Relaxed point defects in LiCu3P4Y8O8 (P-3m1)

Each is one defect in a periodic cell, named by the atoms that it adds and removes. Nearby atoms may have rearranged, and its site needn't be the most stable one. Unless it was free, the lattice is the bulk crystal's, which may come from another functional.

One interstitial P atom (Cu18Li6O48P25Y48, charge +1), loosely relaxed in r2SCAN:
145
Lattice="11.6312 6.7153 0 0 13.4305 0 0 0 14.1028" pbc="T T T"
O 0.021 4.403 0.822
O 3.665 4.549 0.809
O 9.694 7.841 0.836
O 1.934 7.859 0.822
O 5.771 8.034 0.783
O 0.014 11.203 0.826
O 3.827 11.214 0.837
O 7.761 11.173 0.839
O 9.965 14.32 0.754
O 5.812 14.354 0.828
O 1.975 14.567 0.826
O 7.627 4.995 0.95
Y 3.907 2.291 1.33
Y 0.022 2.229 1.422
Y 1.821 5.615 1.408
Y 9.753 5.648 1.447
Y 5.457 5.907 1.368
Y 0.027 8.955 1.38
Y 7.752 8.958 1.393
Y 3.818 9.053 1.417
Y 9.795 12.142 1.421
Y 5.751 12.194 1.414
Y 1.944 12.319 1.415
Y 7.974 14.973 1.386
P 6.663 17.098 1.395
P 5.795 3.409 3.399
P 9.677 16.703 3.397
P 1.959 3.335 3.533
Cu 3.867 4.496 3.541
P 0.038 6.686 3.534
P 3.843 6.749 3.542
Cu 9.69 7.838 3.531
Cu 1.92 7.872 3.523
P 1.919 10.099 3.514
P 5.797 10.079 3.516
P 9.701 10.058 3.504
Cu 7.751 11.14 3.533
P 3.916 13.483 3.528
Cu 1.949 14.531 3.481
Cu 5.858 14.596 3.475
Cu 11.583 17.881 3.522
P 11.63 20.133 3.533
P 7.738 6.761 3.614
Cu 5.796 7.863 3.569
P 7.767 13.361 3.619
Cu 9.736 14.471 3.63
Li 7.788 17.914 3.62
Li 3.867 11.226 3.891
Li 0.014 4.451 3.953
Y 1.975 5.613 5.64
Y 9.681 5.617 5.643
Y 0.012 8.951 5.639
Y 1.886 12.322 5.645
Y 5.837 12.342 5.647
Y 0.005 2.184 5.655
Y 5.828 5.639 5.653
Y 3.864 8.939 5.655
Y 7.751 8.942 5.655
Y 9.659 12.295 5.667
Y 3.829 15.639 5.659
Y 7.775 15.637 5.657
O 0 4.458 6.078
O 3.862 11.206 6.078
O 7.747 17.874 6.105
O 3.922 4.456 6.177
O 1.932 7.837 6.222
O 5.797 7.846 6.227
O 9.698 7.836 6.232
O 7.744 11.172 6.234
O 1.939 14.539 6.234
O 5.81 14.601 6.197
O 9.702 14.551 6.2
O 11.597 17.897 6.201
O 0.008 2.242 7.892
O 3.867 2.241 7.916
O 1.938 5.566 7.866
O 5.84 5.589 7.887
O 9.656 5.589 7.886
O 7.745 8.931 7.939
O 3.866 8.988 7.884
O 1.926 12.3 7.881
O 5.791 12.33 7.876
O 9.705 12.3 7.889
O 7.758 15.669 7.891
O 11.622 15.668 7.913
Y 0.002 4.463 8.442
Y 3.861 11.208 8.443
Y 3.884 4.458 8.474
Y 1.92 7.844 8.481
Y 5.809 7.841 8.489
Y 9.68 7.837 8.49
Y 7.741 11.17 8.486
Y 1.956 14.555 8.507
Y 5.795 14.568 8.488
Y 9.704 14.557 8.486
Y 7.752 17.892 8.463
Y 11.611 17.888 8.478
Cu 1.924 5.595 10.538
P 3.854 6.726 10.533
Cu 3.862 8.966 10.525
P 1.938 10.093 10.524
P 5.798 10.081 10.531
P 9.705 10.061 10.527
Cu 9.688 12.29 10.523
P 11.618 13.418 10.52
Cu 0.006 2.227 10.551
P 1.935 3.359 10.555
Cu 5.792 5.595 10.574
Cu 9.675 5.59 10.573
P 7.734 6.689 10.595
P 11.612 6.707 10.577
Cu 1.929 12.319 10.551
Cu 5.804 12.314 10.563
P 3.868 13.429 10.551
P 7.749 13.42 10.57
Cu 7.756 15.66 10.597
P 5.831 16.794 10.587
P 9.672 16.794 10.553
Li 7.755 8.947 10.738
Li 0.003 8.966 10.782
Li 3.888 15.672 10.947
Y 5.767 7.905 12.63
Y 3.847 11.206 12.634
Y 11.625 11.152 12.625
Y 9.758 14.467 12.612
Y 3.818 4.543 12.675
Y 7.697 4.51 12.66
Y 1.952 7.843 12.658
Y 9.7 7.81 12.68
Y 7.758 11.19 12.665
Y 1.908 14.53 12.679
Y 5.871 14.502 12.699
Y 11.613 17.936 12.677
O 0.019 8.983 13.114
O 7.771 8.951 13.146
O 3.903 15.677 13.13
O 1.851 5.643 13.215
O 5.676 5.723 13.22
O 3.828 9.002 13.23
O 5.805 12.235 13.231
O 9.701 12.209 13.226
O 1.922 12.325 13.249
O 11.628 8.918 13.251
O 7.881 15.557 13.284
O 9.644 18.985 13.286

One interstitial P atom (Cu18Li6O48P25Y48, charge -1), loosely relaxed in r2SCAN:
145
Lattice="11.6312 6.7153 0 0 13.4305 0 0 0 14.1028" pbc="T T T"
O 0.005 4.475 0.843
O 3.908 4.451 0.82
O 1.911 7.816 0.832
O 5.82 7.823 0.82
O 9.697 7.869 0.833
O 0.013 11.195 0.82
O 7.778 11.179 0.829
O 1.978 14.538 0.819
O 5.831 14.542 0.823
O 9.717 14.538 0.83
O 7.755 4.486 0.947
O 3.869 11.189 0.947
Y 0.031 2.28 1.426
Y 1.92 5.55 1.426
Y 5.802 5.603 1.411
Y 9.723 5.62 1.414
Y 3.874 8.918 1.413
Y 7.751 8.958 1.391
Y 1.927 12.322 1.412
Y 5.849 12.297 1.406
Y 9.74 12.283 1.446
Y 3.89 15.663 1.385
Y 7.781 15.651 1.405
Y 11.629 15.673 1.388
Li 7.765 4.488 3.237
Li 3.874 11.181 3.234
P 1.981 3.336 3.409
Cu 3.898 4.463 3.505
P 3.882 6.701 3.497
P 7.774 6.736 3.504
Cu 1.928 7.811 3.499
Cu 5.818 7.819 3.507
Cu 9.709 7.859 3.5
P 1.932 10.048 3.504
P 5.813 10.047 3.451
P 9.707 10.091 3.534
Cu 0.017 11.2 3.505
Cu 7.739 11.172 3.512
P 0.016 13.437 3.499
P 3.895 13.428 3.52
P 7.749 13.435 3.506
P 11.625 13.412 3.532
Cu 1.962 14.542 3.506
Cu 5.819 14.549 3.509
Cu 9.703 14.576 3.491
P 5.829 16.776 3.52
P 9.716 16.807 3.455
Li 0.06 4.445 3.99
Y 9.528 12.423 5.466
Y 0.043 2.142 5.647
Y 2.05 5.611 5.646
Y 5.845 5.585 5.599
Y 9.699 5.6 5.614
Y 3.878 8.948 5.614
Y 7.748 8.891 5.619
Y 0.051 8.993 5.616
Y 1.964 12.294 5.599
Y 5.765 12.289 5.619
Y 3.917 15.647 5.628
Y 7.756 15.724 5.617
O 0.297 4.311 6.068
O 7.777 4.539 6.148
O 7.526 11.006 6.128
O 3.833 11.142 6.148
O 9.747 14.817 6.123
O 3.94 4.434 6.2
O 1.957 7.832 6.215
O 5.792 7.81 6.189
O 9.707 7.822 6.216
O 0.011 11.228 6.188
O 2.006 14.519 6.2
O 5.837 14.543 6.18
O 8.33 13.095 7.464
O 0.072 2.132 7.897
O 2.069 5.591 7.897
O 5.828 5.593 7.878
O 9.712 5.617 7.891
O 3.87 8.929 7.891
O 7.719 8.852 7.928
O 0.069 9.033 7.923
O 1.944 12.304 7.878
O 5.629 12.288 7.875
O 3.946 15.631 7.912
O 7.692 15.839 7.873
P 9.718 12.286 8.022
Y 0.298 4.308 8.416
Y 7.471 11.061 8.429
Y 5.899 14.503 8.435
Y 9.671 14.852 8.433
Y 3.963 4.417 8.484
Y 7.758 4.551 8.468
Y 1.925 7.832 8.482
Y 5.791 7.796 8.469
Y 9.691 7.85 8.482
Y 0.019 11.228 8.469
Y 3.81 11.155 8.468
Y 2.034 14.507 8.483
Cu 9.707 12.301 10.242
P 1.98 3.335 10.518
Cu 0.032 2.23 10.586
Cu 1.962 5.576 10.586
Cu 5.835 5.591 10.604
Cu 9.703 5.619 10.591
P 3.892 6.703 10.612
P 7.758 6.709 10.588
Cu 3.862 8.935 10.59
P 1.945 10.072 10.585
P 5.78 10.065 10.559
Cu 1.952 12.297 10.604
Cu 5.823 12.306 10.612
P 0.019 13.425 10.611
P 3.884 13.406 10.59
Cu 7.765 15.666 10.613
P 5.842 16.793 10.587
P 9.683 16.823 10.559
P 0.032 6.699 10.671
P 9.726 10.053 10.676
P 7.763 13.425 10.694
Li 7.756 8.958 10.784
Li 11.628 15.667 10.806
Li 3.916 15.648 10.905
Y 3.897 4.502 12.685
Y 7.766 4.485 12.703
Y 1.939 7.797 12.687
Y 5.804 7.825 12.68
Y 9.724 7.856 12.687
Y 0.003 11.211 12.679
Y 3.877 11.18 12.704
Y 7.816 11.224 12.668
Y 11.605 11.207 12.651
Y 1.928 14.522 12.685
Y 5.866 14.52 12.689
Y 9.694 14.48 12.669
O 3.885 15.666 13.128
O 7.735 8.95 13.17
O 11.626 15.689 13.165
O 0.044 2.234 13.272
O 1.964 5.562 13.271
O 5.842 5.59 13.27
O 9.686 5.592 13.277
O 3.878 8.962 13.276
O 1.957 12.293 13.27
O 5.802 12.275 13.276
O 9.713 12.301 13.31
O 7.779 15.699 13.276

One interstitial P atom (Cu18Li6O48P25Y48, charge -3), relaxed in r2SCAN:
145
Lattice="11.6312 6.7153 0 0 13.4305 0 0 0 14.1028" pbc="T T T"
O 3.887 4.484 0.819
O 1.939 7.825 0.821
O 5.807 7.84 0.818
O 9.714 7.839 0.849
O 3.868 11.216 0.842
O 7.777 11.187 0.822
O 1.935 14.533 0.846
O 5.801 14.536 0.825
O 9.687 14.571 0.826
O 7.779 17.905 0.841
O 11.62 17.925 0.849
O 11.618 11.175 0.854
Y 0.011 2.249 1.41
Y 3.881 2.247 1.414
Y 1.926 5.589 1.409
Y 5.837 5.586 1.408
Y 9.677 5.597 1.41
Y 0.005 8.953 1.415
Y 3.879 8.977 1.41
Y 7.749 8.951 1.415
Y 1.947 12.299 1.409
Y 5.82 12.286 1.413
Y 9.71 12.329 1.41
Y 7.733 15.682 1.411
P 5.862 10.068 3.396
P 11.615 13.476 3.41
P 5.79 16.75 3.402
P 1.954 3.359 3.458
Cu 3.891 4.472 3.513
P 3.879 6.717 3.508
P 7.748 6.721 3.454
Cu 1.926 7.831 3.51
Cu 5.817 7.849 3.511
P 1.939 10.063 3.46
Cu 7.789 11.179 3.534
P 7.756 13.432 3.503
Cu 5.783 14.527 3.525
Cu 9.688 14.592 3.532
P 9.718 16.819 3.549
P 0.002 0.003 3.562
Cu 1.926 1.128 3.585
Cu 9.69 7.817 3.579
P 9.701 10.036 3.556
Cu 0.018 11.203 3.582
P 3.845 13.438 3.552
Li 0.009 4.533 3.795
Li 7.695 4.455 3.858
Li 3.928 11.154 3.853
Y 0.033 2.373 5.635
Y 2.023 5.548 5.641
Y 9.57 5.559 5.634
Y 5.812 5.699 5.641
Y 3.791 8.901 5.643
Y 2.036 12.221 5.636
Y 5.856 12.346 5.617
Y 9.655 12.331 5.614
Y 7.762 15.622 5.616
Y 3.859 2.316 5.79
Y 0.077 8.935 5.791
Y 7.693 8.901 5.787
O 7.509 4.367 5.958
O 0.027 4.747 5.972
O 4.1 11.037 5.963
O 3.981 4.521 6.206
O 1.925 7.724 6.207
O 5.726 7.905 6.206
O 7.756 11.198 6.181
O 9.69 14.549 6.183
O 5.821 14.551 6.187
O 1.846 2.629 6.789
O 8.439 7.004 6.779
O 1.352 10.523 6.787
P 0.002 0.003 7.043
O 10.287 9.626 7.307
O 3.197 13.148 7.304
O 9.788 17.523 7.302
O 1.944 5.601 7.902
O 5.812 5.598 7.899
O 3.878 8.951 7.902
O 5.906 12.245 7.879
O 9.707 12.426 7.878
O 7.649 15.628 7.878
O 7.534 9.113 8.119
O 11.605 15.399 8.126
O 4.122 15.783 8.12
Y 3.938 11.247 8.299
Y 11.556 11.216 8.302
Y 7.772 17.832 8.296
Y 7.842 11.247 8.441
Y 5.817 14.453 8.447
Y 9.602 14.599 8.441
Y 3.871 4.526 8.47
Y 1.984 7.817 8.47
Y 5.78 7.805 8.469
Y 9.596 7.928 8.451
Y 2.065 14.591 8.457
Y 11.601 17.783 8.453
Li 7.707 8.995 10.244
Li 11.623 15.606 10.221
Li 3.934 15.693 10.255
P 0 0.001 10.524
P 1.913 3.334 10.534
P 7.788 6.71 10.531
Cu 11.614 8.946 10.509
Cu 3.843 8.97 10.549
P 1.926 10.108 10.535
Cu 1.942 12.328 10.509
Cu 9.707 19.02 10.505
Cu 1.942 5.561 10.552
Cu 5.848 5.621 10.558
P 3.876 6.716 10.582
P 9.694 10.088 10.628
Cu 5.817 12.298 10.572
Cu 9.707 12.319 10.576
P 3.884 13.424 10.629
P 7.754 13.432 10.578
Cu 7.745 15.677 10.574
P 9.685 16.786 10.629
P 5.844 3.397 10.681
P 0.017 6.676 10.687
P 5.77 10.079 10.689
Y 3.899 4.468 12.672
Y 1.917 7.824 12.673
Y 5.811 7.861 12.672
Y 9.685 7.85 12.676
Y 3.882 11.195 12.668
Y 7.754 11.173 12.675
Y 11.628 11.199 12.672
Y 1.954 14.552 12.674
Y 5.8 14.56 12.676
Y 9.712 14.562 12.676
Y 7.754 17.902 12.669
Y 11.623 17.894 12.675
O 0.013 2.229 13.237
O 3.854 2.242 13.239
O 9.699 5.616 13.235
O 7.764 8.933 13.241
O 0.015 8.975 13.245
O 1.92 12.31 13.235
O 1.946 5.576 13.263
O 5.831 5.613 13.259
O 3.855 8.959 13.262
O 5.825 12.309 13.267
O 9.696 12.321 13.267
O 7.747 15.663 13.266

One interstitial P atom (Cu18Li6O48P25Y48, charge -4, atomic moments summing to 0.6 μB), relaxed in r2SCAN:
145
Lattice="11.6312 6.7153 0 0 13.4305 0 0 0 14.1028" pbc="T T T"
O 3.881 4.479 0.814
O 1.94 7.832 0.819
O 5.817 7.835 0.821
O 9.705 7.836 0.827
O 3.87 11.204 0.842
O 7.766 11.194 0.819
O 11.627 11.179 0.842
O 1.929 14.539 0.845
O 5.808 14.54 0.819
O 9.689 14.564 0.824
O 7.777 17.915 0.848
O 11.625 17.922 0.847
Y 3.877 2.241 1.413
Y 1.926 5.589 1.41
Y 5.83 5.585 1.413
Y 9.685 5.607 1.416
Y 0.002 8.954 1.416
Y 3.887 8.972 1.412
Y 7.761 8.955 1.425
Y 11.626 8.963 1.416
Y 1.95 12.302 1.412
Y 5.814 12.29 1.411
Y 9.71 12.316 1.415
Y 7.74 15.683 1.416
P 5.855 10.061 3.393
P 11.625 13.473 3.398
P 5.789 16.758 3.383
P 1.943 3.352 3.47
Cu 3.882 4.459 3.534
P 3.882 6.711 3.514
P 7.765 6.731 3.486
Cu 1.931 7.835 3.524
Cu 5.825 7.842 3.529
P 1.935 10.067 3.474
P 9.702 10.054 3.513
P 0.003 13.431 3.53
P 3.856 13.438 3.527
P 7.756 13.43 3.513
Cu 5.79 14.54 3.539
Cu 9.696 14.581 3.539
P 9.713 16.813 3.536
Cu 1.928 1.121 3.58
Cu 0.011 11.202 3.588
Cu 7.774 11.174 3.561
Cu 9.702 7.831 3.67
Li 0.005 4.538 3.836
Li 7.696 4.457 3.848
Li 3.928 11.156 3.85
Y 0.007 2.358 5.629
Y 2.021 5.539 5.646
Y 9.568 5.581 5.633
Y 5.805 5.684 5.642
Y 3.805 8.904 5.647
Y 2.034 12.24 5.614
Y 9.641 12.322 5.618
Y 5.839 12.359 5.628
Y 7.783 15.627 5.623
Y 3.819 2.245 5.841
Y 7.762 8.87 5.827
Y 0.077 8.968 5.813
O 7.504 4.355 5.942
O 0.012 4.745 5.961
O 4.092 11.045 5.958
O 3.967 4.494 6.2
O 1.927 7.731 6.204
O 5.751 7.902 6.202
O 7.738 11.189 6.184
O 9.706 14.538 6.187
O 5.85 14.568 6.187
O 1.431 10.531 6.832
O 1.789 2.686 6.859
P 0.001 0.002 7.043
O 8.352 6.822 6.975
O 3.28 13.324 7.115
O 9.845 17.461 7.224
O 10.201 9.618 7.256
O 1.927 5.61 7.898
O 5.782 5.58 7.898
O 3.895 8.96 7.902
O 5.883 12.248 7.883
O 9.704 12.419 7.881
O 7.665 15.656 7.884
O 7.541 9.103 8.127
O 11.621 15.404 8.128
O 4.128 15.794 8.143
Y 7.814 17.905 8.244
Y 11.555 11.182 8.275
Y 3.873 11.279 8.26
Y 7.828 11.244 8.439
Y 5.828 14.466 8.444
Y 9.611 14.609 8.44
Y 3.85 4.522 8.463
Y 1.993 7.826 8.467
Y 5.794 7.789 8.458
Y 9.599 7.909 8.474
Y 2.064 14.57 8.454
Y 11.625 17.792 8.457
Li 7.706 8.993 10.239
Li 11.628 15.609 10.238
Li 3.936 15.692 10.241
Cu 1.931 12.317 10.415
Cu 1.937 5.568 10.545
Cu 5.843 5.609 10.545
Cu 11.622 8.948 10.498
Cu 3.858 8.975 10.525
Cu 9.705 19.027 10.507
P 1.92 3.336 10.55
P 3.877 6.719 10.572
P 7.777 6.711 10.559
P 11.629 6.718 10.556
P 1.93 10.095 10.573
P 9.698 10.082 10.612
Cu 5.808 12.306 10.557
Cu 9.702 12.314 10.565
P 3.868 13.417 10.599
P 7.751 13.438 10.572
Cu 7.751 15.69 10.55
P 9.691 16.796 10.615
P 5.844 3.391 10.702
P 0.009 6.676 10.688
P 5.778 10.087 10.692
Y 3.894 4.467 12.668
Y 1.923 7.831 12.67
Y 9.683 7.849 12.673
Y 5.816 7.858 12.673
Y 0.004 11.185 12.67
Y 3.872 11.196 12.66
Y 7.747 11.176 12.673
Y 11.629 11.194 12.669
Y 1.949 14.541 12.669
Y 5.802 14.564 12.671
Y 9.708 14.561 12.675
Y 7.757 17.906 12.671
O 0.009 2.227 13.239
O 3.856 2.235 13.236
O 9.704 5.611 13.24
O 7.76 8.944 13.243
O 0.007 8.969 13.244
O 1.943 5.584 13.261
O 5.826 5.609 13.266
O 3.866 8.956 13.266
O 1.927 12.312 13.257
O 5.817 12.313 13.264
O 9.693 12.318 13.266
O 7.752 15.669 13.271

One interstitial Y atom (Cu18Li6O48P24Y49, charge +3), relaxed in r2SCAN:
145
Lattice="11.6312 6.7153 0 0 13.4305 0 0 0 14.1028" pbc="T T T"
Y 0 0.001 0.306
O 7.661 4.425 0.838
O 3.971 11.139 0.836
O 0.004 11.223 0.849
O 11.628 11.3 0.837
O 1.916 14.533 0.847
O 9.676 14.566 0.85
O 3.856 4.486 0.85
O 1.954 7.848 0.85
O 5.82 7.813 0.85
O 9.723 7.819 0.853
O 7.776 11.199 0.85
O 5.811 14.53 0.85
Y 3.87 2.235 1.42
Y 1.944 5.643 1.416
Y 5.77 5.578 1.415
Y 3.916 8.924 1.416
Y 0.002 8.963 1.42
Y 7.759 8.951 1.42
Y 5.862 12.293 1.415
Y 9.685 12.363 1.414
Y 7.715 15.641 1.416
Y 9.381 5.423 1.643
Y 11.627 9.311 1.641
Y 2.247 12.131 1.633
P -0.001 0.001 3.432
P 1.938 3.367 3.518
Cu 3.863 4.475 3.527
P 7.747 6.709 3.522
P 0.002 6.753 3.53
Cu 1.944 7.848 3.528
Cu 5.823 7.822 3.528
Cu 9.684 7.841 3.499
P 1.951 10.069 3.516
P 5.849 10.055 3.526
P 9.696 10.084 3.521
Cu 0.002 11.186 3.491
Cu 7.769 11.193 3.527
P 3.888 13.424 3.516
Cu 5.807 14.54 3.527
Cu 1.945 14.551 3.488
Cu 9.687 14.563 3.527
P 5.786 16.769 3.531
P 9.685 16.785 3.518
P 3.878 6.715 3.57
P 7.755 13.431 3.571
Li 0.001 4.524 3.994
Li 7.714 4.454 3.994
Li 3.918 11.17 3.997
Y 0.001 2.212 5.636
Y 1.971 5.632 5.647
Y 5.771 5.607 5.646
Y 9.716 5.611 5.636
Y 3.891 8.91 5.648
Y 1.915 12.325 5.634
Y 5.862 12.323 5.648
Y 9.661 12.346 5.646
Y 7.74 15.625 5.647
Y 3.881 2.241 5.672
Y 0 8.95 5.672
Y 7.75 8.957 5.675
O 0.001 4.483 6.066
O 7.75 4.475 6.066
O 3.883 11.191 6.064
O 1.937 1.119 6.212
O 3.87 4.457 6.238
O 5.837 7.84 6.238
O 9.693 7.835 6.213
O 1.924 7.853 6.237
O 0 11.194 6.212
O 7.761 11.172 6.239
O 5.793 14.554 6.238
O 9.707 14.568 6.238
O 0 2.272 7.878
O 1.922 5.586 7.881
O 5.832 5.59 7.881
O 9.664 5.582 7.878
O 3.874 8.974 7.881
O 1.966 12.296 7.877
O 5.799 12.305 7.881
O 9.706 12.302 7.881
O 7.754 15.688 7.882
O 3.863 2.234 8.039
O 7.764 8.947 8.042
O 11.63 15.684 8.039
Y 7.74 4.47 8.45
Y 3.888 11.187 8.45
Y 11.629 11.208 8.45
Y 1.902 1.099 8.47
Y 3.883 4.512 8.483
Y 1.961 7.814 8.484
Y 5.78 7.825 8.483
Y 9.729 7.815 8.471
Y 7.746 11.226 8.484
Y 5.844 14.542 8.484
Y 9.667 14.529 8.484
Y 11.63 17.95 8.47
Li 3.889 2.248 10.193
Li 7.74 8.962 10.185
Li 11.629 15.655 10.196
P 3.874 6.717 10.535
P 11.629 6.717 10.531
P 7.751 13.433 10.534
P 1.93 3.362 10.609
P 5.832 3.372 10.582
Cu 1.939 5.591 10.59
Cu 5.821 5.603 10.592
Cu 9.692 5.599 10.579
P 7.751 6.71 10.611
Cu 3.868 8.957 10.591
Cu 11.629 8.955 10.578
P 1.941 10.079 10.606
P 5.795 10.085 10.586
P 9.695 10.078 10.611
Cu 1.939 12.312 10.579
Cu 5.809 12.319 10.591
Cu 9.689 12.305 10.592
P 3.873 13.426 10.607
P 11.627 13.41 10.582
Cu 7.76 15.673 10.59
P 9.685 16.794 10.61
Y 2.116 1.224 12.543
Y 9.514 7.939 12.543
Y 0 10.987 12.543
Y 3.888 4.482 12.679
Y 7.753 4.479 12.664
Y 1.934 7.821 12.68
Y 5.804 7.846 12.679
Y 3.878 11.192 12.663
Y 7.739 11.197 12.679
Y 11.629 11.194 12.663
Y 9.694 14.538 12.678
Y 5.826 14.562 12.679
O 1.942 5.6 13.248
O 5.809 5.6 13.247
O 3.875 8.948 13.248
O 5.82 12.317 13.247
O 9.686 12.316 13.247
O 7.753 15.665 13.248
O 0.001 2.1 13.335
O 3.922 2.266 13.251
O 9.814 5.666 13.337
O 7.71 8.98 13.255
O 1.82 12.38 13.333
O 11.63 15.617 13.251

One interstitial Y atom (Cu18Li6O48P24Y49, charge +2, atomic moments summing to 0.9 μB), loosely relaxed in r2SCAN:
145
Lattice="11.6312 6.7153 0 0 13.4305 0 0 0 14.1028" pbc="T T T"
Y 11.629 6.716 0.074
O 1.906 1.109 0.85
O 9.718 7.835 0.808
O 0.004 11.213 0.822
O 3.868 4.487 0.86
O 0.01 4.577 0.856
O 1.952 7.837 0.856
O 5.814 7.818 0.86
O 3.97 11.147 0.857
O 7.766 11.202 0.859
O 5.818 14.54 0.858
O 9.677 14.557 0.861
O 7.687 17.864 0.851
Y 3.868 2.234 1.427
Y 1.944 5.629 1.426
Y 5.795 5.578 1.425
Y 3.906 8.937 1.426
Y 7.767 8.947 1.426
Y 0.002 8.964 1.425
Y 5.85 12.3 1.426
Y 9.693 12.344 1.426
Y 7.728 15.658 1.424
Y 0 2.525 1.605
Y 2.198 12.16 1.612
Y 9.482 18.903 1.586
Cu 1.947 1.123 3.497
P 1.942 3.366 3.529
Cu 3.871 4.477 3.524
P 0.005 6.744 3.539
P 7.753 6.716 3.528
Cu 1.943 7.844 3.526
Cu 5.824 7.83 3.518
Cu 9.691 7.839 3.518
P 1.949 10.067 3.511
P 5.842 10.061 3.54
P 9.695 10.079 3.517
Cu 0.005 11.187 3.503
Cu 7.766 11.19 3.521
P 0.006 13.431 3.475
P 3.889 13.428 3.517
Cu 5.812 14.542 3.527
Cu 9.691 14.557 3.52
P 5.794 16.772 3.536
P 9.693 16.784 3.533
P 3.882 6.716 3.576
P 7.759 13.429 3.576
Li 0.001 4.51 3.97
Li 7.73 4.463 3.958
Li 3.905 11.177 3.982
Y 0.004 2.209 5.639
Y 1.972 5.624 5.64
Y 5.781 5.612 5.641
Y 3.888 8.912 5.642
Y 1.91 12.331 5.642
Y 5.86 12.325 5.641
Y 9.662 12.338 5.643
Y 7.75 15.63 5.64
Y 9.717 19.039 5.635
Y 3.88 2.242 5.668
Y 7.752 8.953 5.668
Y 11.628 15.667 5.667
O 0 4.477 6.071
O 7.753 4.477 6.072
O 3.874 11.195 6.067
O 3.877 4.458 6.24
O 5.834 7.845 6.243
O 9.69 7.838 6.221
O 1.922 7.851 6.236
O 0.004 11.189 6.224
O 7.759 11.17 6.24
O 1.944 14.552 6.229
O 5.796 14.558 6.237
O 9.711 14.56 6.242
O 1.921 5.586 7.877
O 5.835 5.592 7.882
O 9.674 5.588 7.88
O 3.87 8.977 7.879
O 11.628 8.974 7.885
O 1.953 12.302 7.89
O 5.796 12.304 7.877
O 9.707 12.296 7.883
O 7.755 15.689 7.88
O 3.871 2.237 8.036
O 7.762 8.949 8.04
O 0 8.963 8.036
Y 1.908 1.106 8.481
Y 0.002 4.486 8.452
Y 3.882 4.512 8.482
Y 7.746 4.473 8.451
Y 1.962 7.811 8.479
Y 5.776 7.826 8.481
Y 9.725 7.814 8.475
Y 3.884 11.191 8.451
Y 7.743 11.23 8.48
Y 5.846 14.54 8.481
Y 9.664 14.526 8.482
Y 11.625 17.944 8.477
Li 3.894 2.25 10.199
Li 7.73 8.967 10.171
Li 11.629 15.645 10.187
P 3.872 6.718 10.54
P 7.748 13.432 10.54
P 1.934 3.362 10.594
P 5.834 3.374 10.578
Cu 1.938 5.59 10.601
Cu 5.819 5.605 10.594
Cu 9.687 5.597 10.615
P 7.744 6.717 10.603
P 11.626 6.717 10.583
Cu 3.865 8.958 10.598
Cu 11.625 8.958 10.606
P 1.937 10.073 10.605
P 5.789 10.087 10.573
P 9.685 10.081 10.609
Cu 1.938 12.309 10.588
Cu 5.806 12.319 10.602
Cu 9.687 12.304 10.594
P 3.874 13.428 10.598
P 11.626 13.405 10.574
Cu 7.759 15.672 10.597
P 9.687 16.787 10.595
Y 9.462 7.973 12.528
Y 0 10.942 12.535
Y 2.117 1.225 12.556
Y 3.9 4.485 12.689
Y 7.763 4.486 12.685
Y 1.935 7.808 12.688
Y 5.786 7.848 12.688
Y 3.864 11.199 12.684
Y 7.727 11.207 12.689
Y 11.626 11.184 12.686
Y 9.689 14.524 12.688
Y 5.831 14.57 12.689
O 3.932 2.276 13.257
O 1.953 5.591 13.254
O 5.812 5.607 13.256
O 9.747 5.63 13.279
O 3.866 8.947 13.256
O 11.613 8.905 13.307
O 7.668 8.998 13.252
O 1.881 12.325 13.322
O 5.816 12.328 13.255
O 9.68 12.311 13.258
O 11.622 15.581 13.253
O 7.762 15.661 13.253
